Relaxed structures: amorphous In61Sn17Zn14Ge8 oxide

A learned potential made each cell by melting and quenching, and DFT then relaxed it at 0 K.

A cell of the glass, with its volume free (Ge3In24O61Sn7Zn5), relaxed in r2SCAN+rVV10:
100
Lattice="10.9061 0 0 0 10.9061 0 0 0 10.9061" pbc="T T T"
O 6.655 4.97 0.027
O 3.107 0.679 0.138
O 6.826 7.917 0.072
O 3.645 9.104 0.119
O 0.339 0.156 0.352
O 6.081 0.336 0.388
In 2.461 7.083 0.475
In 0.135 4.247 0.699
In 10.756 8.97 0.732
In 7.542 3.123 0.896
Sn 4.793 4.944 0.945
In 8.298 6.098 0.882
In 1.671 1.501 1.44
O 5.375 3.041 1.537
O 2.935 5.233 1.69
Zn 3.787 10.273 1.725
In 9.59 0.755 1.751
O 1.227 7.883 1.867
Zn 6.51 0.182 2.238
O 10.745 2.423 2.274
In 6.036 7.891 2.273
O 9.635 9.727 2.307
O 8.507 4.327 2.374
O 5.712 5.839 2.526
O 0.357 5.039 2.558
O 7.872 1.471 2.697
O 8.028 7.135 2.724
O 2.032 10.679 2.708
O 4.223 8.673 2.915
O 2.671 2.59 2.983
O 4.797 0.594 3.164
O 6.823 9.534 3.435
Sn 2.158 4.664 3.456
In 2.141 8.558 3.605
In 4.808 2.728 3.667
Sn 10.117 3.809 3.763
In 7.289 5.271 3.896
In 8.836 8.845 3.955
In 2.409 0.871 4.447
O 6.619 3.33 4.446
O 3.861 4.486 4.479
O 0.216 8.708 4.504
O 1.791 6.434 4.62
O 9.435 5.454 4.743
In 5.163 10.121 4.785
In 7.785 1.644 4.91
O 0.953 3.842 4.897
O 9.518 2.596 5.215
O 3.093 9.762 5.202
O 4.057 1.625 5.537
Sn 10.882 6.839 5.458
O 9.011 10.398 5.634
O 0.836 0.899 5.694
O 6.698 6.124 5.707
O 9.072 7.792 5.731
O 6.516 0.437 6.001
O 3.979 7.064 6.011
O 6.157 8.813 6.243
In 3.198 5.073 6.327
In 0.106 10.036 6.327
Zn 0.375 2.65 6.412
Ge 5.602 7.171 6.56
Zn 2.877 8.532 6.724
In 8.378 6.347 7.034
O 0.945 8.188 6.955
Sn 7.65 10.005 7.108
Ge 3.976 2.261 7.185
O 4.888 3.811 7.234
O 2.386 3.101 7.264
O 10.437 5.89 7.321
O 7.84 4.675 8.026
O 2.389 5.792 8.045
O 8.695 0.553 8.224
O 8.492 8.258 8.196
O 10.797 2.944 8.292
O 5.826 6.732 8.26
O 3.654 9.104 8.359
O 1.029 10.838 8.413
O 4.13 1.183 8.538
In 0.701 6.938 8.687
Zn 9.409 4.072 8.787
In 5.998 4.48 8.885
O 6.628 9.811 8.956
In 2.129 4.03 9.187
In 10.644 1.214 9.452
Sn 2.493 10.143 9.616
O 6.619 2.468 9.746
In 5.096 8.247 9.662
Sn 7.495 0.597 9.86
Ge 8.169 8.542 9.935
O 1.232 8.477 10.026
O 4.125 3.9 10.089
O 1.138 5.641 10.355
In 4.712 1.868 10.518
O 1.227 2.759 10.646
O 8.806 10.032 10.587
O 9.236 4.5 10.7
O 9.473 7.465 10.656
O 4.355 6.59 10.774
O 8.918 1.729 10.883

A cell of the glass, with its volume free (Ge3In24O60Sn6Zn6), relaxed in r2SCAN+rVV10:
99
Lattice="10.8633 0 0 0 10.8633 0 0 0 10.8633" pbc="T T T"
In 9.787 0.066 0.07
O 4.631 9.67 0.076
O 7.679 0.623 0.249
In 10.58 7.345 0.244
O 0.229 1.887 0.334
In 7.352 2.724 0.303
In 7.688 5.967 0.576
O 0.558 5.278 0.659
O 6.667 7.805 0.659
O 2.739 0.934 0.907
O 3.744 4.121 0.898
O 8.896 4.095 1.007
In 2.562 5.763 1.377
In 4.367 2.221 1.496
O 1.482 7.945 1.458
In 5.995 9.649 1.713
O 10.588 10.627 2.133
O 6.234 3.312 2.156
O 9.678 7.085 2.245
Sn 1.33 1.074 2.352
In 10.303 4.905 2.416
O 5.614 0.76 2.577
O 7.265 6.062 2.619
O 4.183 6.248 2.579
O 7.808 9.283 2.734
Zn 5.576 5.044 2.926
Ge 8.103 7.573 2.976
O 3.181 1.996 3.249
In 0.765 8.896 3.174
O 1.341 5.119 3.277
O 4.785 9.154 3.358
O 2.094 10.487 3.548
Zn 9.028 10.632 3.534
O 0.53 2.365 3.64
O 8.432 1.556 3.826
Sn 6.581 2.283 3.857
O 9.254 4.208 3.979
In 3.938 7.482 4.144
In 4.126 0.076 4.173
O 10.019 9.237 4.524
In 2.435 3.261 4.615
O 1.892 7.792 4.62
O 6.198 4.232 4.703
O 7.905 7.333 4.72
Sn 9.888 2.61 5.021
O 3.179 5.181 5.15
O 5.384 1.448 5.168
Sn 1.212 5.871 5.152
O 10.203 6.587 5.225
In 8.031 5.211 5.301
O 5.255 6.965 5.61
Ge 9.25 8.129 5.717
O 0.749 3.874 5.884
O 9.835 0.995 6.151
O 4.438 9.82 6.226
O 8.44 3.308 6.309
O 3.197 2.619 6.508
Zn 1.243 8.443 6.49
In 4.727 5.222 6.601
O 7.927 9.069 6.573
In 5.99 8.387 6.889
O 1.749 10.2 6.858
Zn 5.09 2.07 6.993
O 1.44 6.601 7.006
O 8.49 6.063 7.172
O 10.221 8.406 7.263
Zn 0.131 0.208 7.465
Ge 3.342 10.051 7.589
In 8.393 1.717 7.697
Sn 1.838 3.486 7.757
O 5.709 3.818 7.795
O 6.466 1.043 7.886
In 10.423 6.378 8.103
O 3.287 5.003 8.167
O 5.848 6.6 8.233
O 0.823 1.801 8.307
In 7.416 4.925 8.514
O 3.475 8.553 8.529
O 0.328 4.515 8.6
In 8.578 9.163 8.638
O 3.651 0.485 8.735
Zn 2.536 6.661 8.748
O 9.443 0.191 8.755
O 6.456 9.23 8.845
O 8.503 3.142 9.304
O 0.921 7.464 9.46
O 2.672 2.999 9.573
In 5.76 0.241 9.66
In 4.486 4.043 9.759
Sn 1.914 1.22 9.93
O 9.095 6.136 9.876
In 5.327 7.737 9.95
O 1.115 10.275 10.115
In 10.354 3.755 10.312
O 6.423 4.722 10.4
O 5.375 2.133 10.5
O 3.477 6.885 10.582
In 2.526 8.851 10.643
O 9.323 8.919 10.565

A cell of the glass, with its volume free (Ge3In24O62Sn7Zn6), relaxed in r2SCAN+rVV10:
102
Lattice="10.8858 0 0 0 10.8858 0 0 0 10.8858" pbc="T T T"
In 10.337 4.452 0.237
Zn 3.262 4.974 0.199
O 8.959 2.748 0.416
O 4.068 6.866 0.611
O 1.322 5.444 0.698
O 6.467 1.278 0.869
In 2.539 1.575 1.013
O 5.28 4.28 0.964
O 8.996 5.871 1.014
O 0.714 2.581 1.136
Zn 5.835 6.111 1.077
O 0.919 7.989 1.13
O 9.803 0.198 1.291
O 5.651 9.111 1.263
In 3.556 8.823 1.423
In 8.273 1.442 2.036
O 8.4 8.315 2.025
In 10.685 9.498 2.141
O 1.958 10.428 2.14
O 3.98 2.152 2.348
Sn 1.445 6.504 2.492
Zn 5.382 3.66 2.727
Zn 0.218 3.274 2.805
O 6.026 6.744 2.867
O 2.948 5.23 3.069
In 8.973 6.5 3.051
O 2.843 7.904 3.146
Sn 6.596 8.706 3.13
O 10.798 5.272 3.199
O 6.963 2.537 3.339
O 4.408 10.186 3.263
O 10.846 7.861 3.495
O 7.212 10.62 3.536
O 9.581 2.375 3.574
In 5.367 1.114 3.818
Ge 2.744 10.429 3.759
Zn 2.982 3.328 3.852
In 4.244 6.665 4.189
O 10.646 10.437 4.346
O 2.559 1.151 4.42
O 1.173 3.239 4.505
O 8.057 5.212 4.492
O 4.78 3.193 4.575
O 8.221 8.09 4.552
Sn 8.201 3.201 4.872
O 5.588 8.205 4.995
Sn 0.622 8.685 5.234
In 8.604 10.104 5.171
In 0.441 5.015 5.302
O 2.387 9.583 5.284
In 10.865 1.595 5.399
O 1.427 6.86 5.451
O 8.64 1.223 5.76
O 3.767 5.45 5.796
O 5.124 0.457 5.906
In 7.671 6.799 6.05
O 9.865 3.493 6.136
In 3.07 1.019 6.433
O 6.91 3.136 6.417
In 5.036 4.047 6.575
O 9.766 6.026 6.621
O 10.099 9.072 6.601
In 5.165 9.337 6.856
O 7.278 10.043 6.931
In 6.807 1.203 7.065
O 1.159 1.543 7.103
O 6.413 5.707 7.212
In 2.602 6.418 7.238
O 1.209 4.637 7.318
O 3.775 2.667 7.485
O 4.282 7.629 7.492
Sn 10.117 4.387 7.949
O 3.33 10.428 7.86
Sn 10.166 7.499 7.984
O 8.16 7.698 8.008
O 1.235 7.8 8.08
In 2.021 3.024 8.53
In 8.573 9.847 8.61
O 9.226 0.912 8.9
O 8.297 4.186 8.893
Ge 6.842 5.224 8.851
O 5.519 4.115 9.007
O 6.384 1.317 9.137
O 5.471 9.36 9.145
O 2.94 5.969 9.307
O 0.064 3.205 9.393
O 10.408 5.891 9.35
In 4.574 7.488 9.521
Ge 2.945 10.492 9.529
Zn 8.014 2.293 9.658
O 10.07 8.562 9.733
O 1.604 0.641 10.071
O 6.674 6.502 10.114
In 1.313 7.189 10.133
O 2.849 8.898 10.271
O 3.117 3.086 10.401
In 10.516 1.29 10.517
In 5.195 2.641 10.48
O 7.847 9.673 10.52
O 4.102 0.407 10.681
Sn 6.073 10.502 10.675
In 8.476 7.674 10.876

A cell of the glass, with its volume free (Ge3In24O61Sn7Zn5), relaxed in r2SCAN+rVV10:
100
Lattice="10.8787 0 0 0 10.8787 0 0 0 10.8787" pbc="T T T"
In 2.192 2.639 0.224
O 9.354 3.312 0.156
In 1.109 10.226 0.158
O 5.288 10.602 0.184
In 5.37 5.787 0.273
O 0.479 8.126 0.448
O 2.972 0.649 0.479
In 10.413 5.138 0.629
Ge 1.943 7.169 0.862
Zn 7.445 3.651 0.999
Zn 4.974 8.901 1.149
O 9.063 0.27 1.198
O 6.341 1.858 1.204
Ge 4.58 1.086 1.27
O 3.892 2.812 1.389
Sn 10.004 1.958 1.536
O 2.919 8.482 1.644
O 8.685 8.412 1.743
O 6.852 5.335 1.766
O 1.207 5.825 1.757
O 4.026 5.838 1.891
O 0.62 3.122 2.102
O 0.8 10.445 2.19
O 8.432 2.68 2.701
O 9.632 5.321 2.727
O 6.002 8.249 2.72
O 4.764 0.302 2.832
In 7.896 6.802 2.774
In 9.628 9.912 2.944
In 3.898 4.096 3.042
Sn 1.811 9.022 3.326
In 6.713 1.539 3.367
Sn 0.46 4.621 3.606
In 4.653 6.978 3.589
O 10.863 8.375 3.736
O 7.881 10.798 3.808
O 5.1 2.697 4.01
Zn 8.534 4.1 4.037
O 2.257 4.326 4.208
O 2.735 7.436 4.152
In 6.575 9.389 4.429
O 10.476 0.339 4.526
Zn 3.806 0.962 4.477
O 7.199 5.282 4.626
O 8.197 7.929 4.647
O 2.667 10.081 4.763
O 4.523 5.326 4.851
O 10.126 3.501 5.034
O 2.259 1.834 5.323
O 0.517 5.927 5.253
O 5.284 10.77 5.442
O 5.46 7.946 5.481
O 7.298 2.147 5.557
In 5.858 3.847 5.62
In 10.148 7.664 5.567
In 9.204 1.406 5.665
In 2.656 5.999 5.731
In 1.082 0.053 5.997
In 7.09 6.718 6.183
In 3.972 9.263 6.404
O 0.317 9.045 6.675
In 10.563 4.723 6.835
O 9.109 6.266 6.8
O 8.134 10.579 6.945
O 4.806 2.46 6.962
In 6.254 0.741 7.103
O 2.954 7.61 7.126
Sn 2.737 2.401 7.164
O 3.016 4.511 7.241
O 2.736 0.273 7.4
O 10.406 0.88 7.481
O 6.384 4.557 7.5
O 0.905 3.118 7.805
O 0.778 6.163 8.139
O 5.174 9.915 8.083
O 9.235 3.817 8.197
O 6.991 7.141 8.18
In 1.313 8.238 8.348
Ge 9.197 10.541 8.397
Sn 5.331 3.391 8.832
In 7.985 5.411 8.785
Sn 2.305 5.21 9.009
O 6.102 1.531 9.098
Sn 10.342 2.454 9.11
Zn 6.178 8.576 9.07
O 3.356 2.276 9.191
In 3.802 0.09 9.31
O 10.417 9.513 9.271
O 8.829 1.14 9.38
O 2.355 9.51 9.602
O 7.877 9.637 9.6
O 4.109 4.7 9.789
O 6.668 4.293 10.147
O 2.604 6.819 10.174
O 1.063 4.173 10.252
O 9.155 6.268 10.337
In 7.282 0.526 10.68
O 0.434 1.442 10.66
O 5.622 7.736 10.691
In 9.244 8.309 10.656

A cell of the glass, with its volume free (Ge4In24O61Sn6Zn5), relaxed in r2SCAN+rVV10:
100
Lattice="10.9815 0 0 0 10.9815 0 0 0 10.9815" pbc="T T T"
Zn 10.812 2.458 0.198
O 7.085 3.262 0.172
In 3.287 6.244 0.176
O 1.093 9.031 0.232
O 6.694 9.935 0.209
O 9.575 1.054 0.295
O 6.553 7.153 0.34
In 7.52 1.104 0.435
Sn 5.141 3.566 0.372
O 1.547 1.634 0.675
In 0.334 5.566 0.817
In 10.581 10.361 0.818
In 5.229 8.761 1.15
O 2.319 4.84 1.461
O 3.807 10.221 1.622
O 8.546 5.036 1.695
O 4.077 2.493 1.809
O 5.142 4.963 1.814
O 10.933 3.714 1.866
O 3.598 7.459 1.939
O 8.985 9.215 1.85
In 2.061 8.969 2.049
O 6.431 0.808 2.187
In 6.827 6.11 2.263
O 0.842 6.941 2.432
In 1.921 2.861 2.503
Sn 4.5 0.73 2.733
Ge 9.411 3.818 2.738
O 0.622 10.549 2.653
O 8.651 2.285 2.768
O 6.578 8.149 2.839
In 2.635 6.098 3.284
Ge 8.115 8.926 3.383
Zn 4.869 3.889 3.509
Zn 10.431 6.66 3.684
O 2.716 1.119 3.767
In 7.352 1.265 4.05
O 2.977 4.17 4.023
O 9.597 4.834 4.149
O 6.356 5.133 4.167
O 2.258 9.313 4.19
Ge 1.402 10.905 4.208
O 5.408 2.214 4.317
O 0.632 2.606 4.26
O 8.852 7.589 4.273
O 4.981 10.687 4.407
O 8.005 10.296 4.489
O 3.614 6.883 4.974
Zn 7.949 4.347 5.08
In 4.009 9.016 5.321
O 0.444 6.764 5.351
O 0.404 0.097 5.614
O 8.197 2.513 5.563
In 5.62 6.442 5.597
O 5.993 8.415 5.646
In 1.888 3.556 5.728
In 10.261 1.911 5.763
Sn 4.599 1.141 5.873
O 7.816 5.787 6.417
In 9.604 7.037 6.407
O 3.32 10.711 6.513
O 6.315 0.558 6.727
O 3.514 2.571 6.667
In 7.275 9.658 6.652
In 1.874 7.013 6.785
O 0.187 3.374 6.895
O 9.121 8.906 7.08
O 2.437 5.069 7.23
O 9.295 0.856 7.326
O 3.485 8.209 7.39
O 6.038 3.522 7.485
O 5.392 5.942 7.607
In 7.595 1.983 7.785
Ge 7.117 4.915 7.836
O 10.798 6.399 8.017
O 0.966 8.819 7.963
In 10.428 10.342 8.007
In 4.016 3.95 8.247
Sn 2.681 9.872 8.227
O 8.44 3.852 8.45
In 0.625 4.517 8.554
O 6.461 8.855 8.57
O 1.331 0.33 8.865
O 2.177 3.285 9.247
O 7.383 6.057 9.193
Sn 5.654 7.149 9.251
O 7.076 0.909 9.426
Zn 5.789 10.502 9.46
O 3.851 10.805 9.528
In 0.136 7.772 9.686
O 4.487 2.356 9.93
O 9.743 9.452 9.894
Sn 2.632 1.487 9.975
O 4.67 5.118 10.017
O 1.496 6.204 10.113
O 10.496 4.126 10.314
O 4.168 7.967 10.271
In 8.509 4.784 10.474
O 9.642 6.748 10.904
In 8.205 8.444 10.921

A cell of the glass, with its volume free (Ge3In24O62Sn7Zn6), relaxed in r2SCAN+rVV10:
102
Lattice="10.9679 0 0 0 10.9679 0 0 0 10.9679" pbc="T T T"
O 2.356 6.122 0.038
O 8.411 10.93 0.019
O 4.998 6.834 0.086
O 3.095 0.791 0.182
In 9.775 9.459 0.32
O 3.249 9.063 0.536
O 0.785 10.421 0.575
O 6.734 4.388 0.882
O 5.781 1.551 0.995
O 9.237 3.402 0.98
O 10.858 7.76 0.986
Ge 0.395 1.186 1.057
In 7.985 1.634 1.119
O 3.768 3.635 1.123
In 5.17 10.472 1.307
O 1.199 2.76 1.431
In 3.838 5.888 1.65
O 6.434 8.838 1.849
O 9.89 1.049 2.055
Zn 5.592 3.3 2.15
O 10.426 5.462 2.115
O 8.088 6.605 2.126
In 2.303 9.666 2.343
Ge 9.797 7.213 2.374
In 2.953 2.09 2.526
Sn 8.475 4.499 2.467
O 3.906 0.055 2.833
O 1.327 0.607 2.787
O 9.593 8.997 2.761
O 7.444 2.717 2.89
O 5.468 5.395 2.865
O 4.118 7.754 3.034
O 2.292 5.692 3.055
Sn 6.156 7.298 3.09
O 1.548 8.422 3.734
In 10.82 1.75 3.845
Sn 0.572 4.994 3.833
O 4.551 2.73 3.91
O 1.595 3.084 4.042
O 9.961 3.725 4.053
O 10.204 6.838 4.169
O 7.618 5.043 4.256
O 6.608 0.068 4.354
Zn 4.821 0.644 4.522
Zn 7.611 1.653 4.474
Sn 2.884 7.029 4.572
In 10.668 8.971 4.58
O 6.996 7.914 4.735
In 5.742 4.395 5.019
O 9.411 1.266 5.256
O 4.559 6.09 5.316
O 1.421 5.815 5.501
In 8.487 6.512 5.46
O 3.325 0.837 5.704
In 2.838 2.876 5.693
In 7.363 9.747 5.77
O 7.056 2.858 6.042
O 0.761 9.847 6.133
In 9.183 3.156 6.249
O 3.154 8.132 6.206
O 9.171 8.615 6.19
O 9.568 5.098 6.64
O 5.372 9.525 6.593
O 4.482 3.619 6.667
In 2.859 10.078 6.714
O 1.194 3.405 6.896
O 6.983 6.179 6.924
In 5.149 7.34 6.915
Zn 0.446 5.32 7.151
Zn 5.84 2.322 7.416
In 10.838 8.911 7.714
O 7.496 10.824 7.662
O 9.837 2.302 8.098
O 1.85 0.17 8.34
Zn 3.874 4.502 8.299
O 3.83 6.373 8.343
O 10.46 6.93 8.256
In 1.057 2.061 8.436
O 5.036 1.033 8.524
In 8.248 6.831 8.46
Sn 5.757 10.104 8.508
O 6.409 8.085 8.685
O 3.793 9.352 8.844
In 8.845 0.628 9.015
O 10.212 10.055 9.223
O 2.806 3.11 9.286
O 5.477 3.72 9.275
O 8.2 5 9.476
O 1.537 8.341 9.463
O 0.397 4.726 9.672
O 7.754 2.402 9.943
In 9.711 3.525 9.94
Sn 3.474 7.533 9.913
Sn 2.269 10.245 10.082
Ge 6.936 4.008 10.18
In 0.291 6.745 10.234
O 0.008 1.741 10.324
In 4.481 2.065 10.288
O 8.685 7.775 10.343
O 5.949 9.999 10.466
In 6.713 8.059 10.876
In 1.945 4.028 10.951
